Relaxed crystal structures

Fe4PS7 (R3), relaxed in r2SCAN:
{"group": "R3", "cell": {"a": 7.688, "c": 9.389}, "sites": [["Fe", "3a", 0, 0, 0], ["Fe", "9b", 0.1663, 0.3318, 0.3341], ["P", "3a", 0, 0, 0.3848], ["S", "3a", 0, 0, 0.6128], ["S", "9b", 0.5771, 0.6533, 0.5386], ["S", "9b", 0.4226, 0.3455, 0.4621]]}

FeAs3 (Im-3), relaxed in r2SCAN:
{"group": "Im-3", "cell": {"a": 8.312}, "sites": [["Fe", "8c", 0.25, 0.25, 0.25], ["As", "24g", 0, 0.3456, 0.1499]]}

MnFeSi2 (P21), no spin, relaxed in r2SCAN:
{"group": "P2_1", "cell": {"a": 4.45, "b": 4.401, "c": 4.44, "beta": 90.33}, "sites": [["Fe", "2a", 0.1379, 0.137, 0.8879], ["Mn", "2a", 0.3673, 0.8619, 0.3904], ["Si", "2a", 0.8519, 0.8413, 0.5929], ["Si", "2a", 0.659, 0.1549, 0.0909]]}

ZrFeSb (F-43m), no spin, relaxed in r2SCAN:
{"group": "F-43m", "cell": {"a": 6.102}, "sites": [["Zr", "4a", 0, 0, 0], ["Fe", "4c", 0.25, 0.25, 0.25], ["Sb", "4b", 0.5, 0.5, 0.5]]}

NaFe4Sb12 (P4/mmm), relaxed in r2SCAN:
{"group": "P4/mmm", "cell": {"a": 4.349, "c": 24.456}, "sites": [["Na", "1a", 0, 0, 0], ["Sb", "2h", 0.5, 0.5, 0.0646], ["Fe", "4i", 0, 0.5, 0.1214], ["Sb", "2g", 0, 0, 0.1821], ["Sb", "4i", 0, 0.5, 0.3135], ["Sb", "4i", 0, 0.5, 0.4325]]}

NaFe4Sb12 (P2/m), relaxed in r2SCAN:
{"group": "P2/m", "cell": {"a": 6.044, "b": 10.272, "c": 6.729, "beta": 90.98}, "sites": [["Na", "1a", 0, 0, 0], ["Fe", "2i", 0, 0.3411, 0], ["Fe", "2l", 0.5, 0.2, 0.5], ["Sb", "2m", 0.2432, 0, 0.4271], ["Sb", "4o", 0.1844, 0.3521, 0.3613], ["Sb", "2n", 0.3073, 0.5, 0.8679], ["Sb", "4o", 0.3255, 0.197, 0.8495]]}
